Relaxed surfaces of CrAl3O6 (R-3)

Miller indices refer to the conventional cell with roughly a = 4.8 Å, c = 26.4 Å. A slab's termination, or an adsorbate's site, needn't be the most stable one. Unless it was free, the lattice is the bulk crystal's, which may come from another functional.

A (0001) slab (12 Al, 4 Cr and 24 O atoms), relaxed in r2SCAN+U:
40
Lattice="4.8039 0 0 -2.402 4.1603 0 0 0 31.3933" pbc="T T F"
Al 0 0 7.896
O 0.813 1.481 7.981
O -1.526 2.716 7.981
O 0.713 4.124 7.981
Al 2.402 1.387 8.838
Al 0 2.774 9.092
O 1.687 0.071 10.104
O 3.899 1.426 10.104
O 1.62 2.664 10.104
Cr 0 0 11.122
Cr 2.402 1.387 11.462
O 0.707 1.293 12.465
O -1.636 2.902 12.465
O 0.929 4.127 12.465
Al 0 2.774 13.301
Al 0 0 13.786
O -0.735 1.5 14.618
O 1.47 2.773 14.618
O -0.735 4.047 14.618
Al 2.402 1.387 15.442
Al 0 2.774 15.95
O 3.137 0.113 16.773
O 0.932 1.387 16.773
O 3.137 2.66 16.773
Al 0 0 17.606
Al 2.402 1.387 18.09
O 1.473 0.034 18.926
O 4.038 1.259 18.926
O 1.695 2.868 18.926
Cr 0 2.774 19.929
Cr 0 0 20.269
O 0.782 1.497 21.287
O -1.497 2.735 21.287
O 0.715 4.089 21.287
Al 2.402 1.387 22.3
Al 0 2.774 22.554
O 1.689 0.037 23.41
O 3.928 1.444 23.41
O 1.589 2.679 23.41
Al 0 0 23.496

A (10-14) slab (18 Al, 6 Cr and 36 O atoms), relaxed in r2SCAN+U:
60
Lattice="4.8039 0 0 0 10.4116 0 0 0 23.585" pbc="T T F"
O 0.714 7.844 7.155
O 1.614 0.026 7.269
O 0.759 2.579 7.297
O 1.583 5.12 7.255
Cr 2.293 6.863 7.575
Al 2.248 1.7 7.697
Al 0.115 4.237 7.699
Al 0.122 9.548 7.66
O 3.863 5.688 8.15
O 3.853 0.613 8.188
O 3.327 3.163 8.204
O 3.354 8.498 8.158
Al 2.413 4.629 8.946
Cr 4.795 7.292 8.894
Al 2.42 9.889 8.927
Al 4.776 2.039 8.974
O 0.784 9.102 9.348
O 1.643 1.304 9.418
O 0.74 3.884 9.425
O 1.729 6.453 9.374
O 3.114 9.98 10.637
O 4.052 2.146 10.695
O 3.145 4.708 10.7
O 4.031 7.277 10.754
Al 2.397 1.371 11.085
Al 4.803 3.945 11.09
Al 2.41 6.491 11.097
Cr 4.802 9.09 11.128
O 0.929 0.275 11.804
O 1.46 2.809 11.806
O 0.942 5.386 11.778
O 1.473 7.92 11.781
Al 4.796 1.705 12.488
Al 2.403 4.25 12.494
Al 0.005 6.824 12.5
Cr 2.404 9.517 12.457
O 3.175 0.918 12.831
O 4.061 3.487 12.885
O 3.154 6.049 12.89
O 4.092 8.627 12.947
O 0.673 1.743 14.21
O 1.662 4.311 14.16
O 0.759 6.891 14.167
O 1.618 9.505 14.236
Al 4.793 3.566 14.639
Al 2.43 6.156 14.611
Cr 2.411 0.903 14.691
Al 4.786 8.718 14.658
O 3.343 2.507 15.435
O 3.879 5.033 15.381
O 3.353 7.582 15.396
O 3.852 10.109 15.427
Al 2.287 3.958 15.885
Al 0.154 6.495 15.887
Al 2.28 9.059 15.924
Cr 0.109 1.332 16.01
O 0.819 3.076 16.33
O 1.642 5.616 16.288
O 0.788 8.169 16.316
O 1.688 0.351 16.43
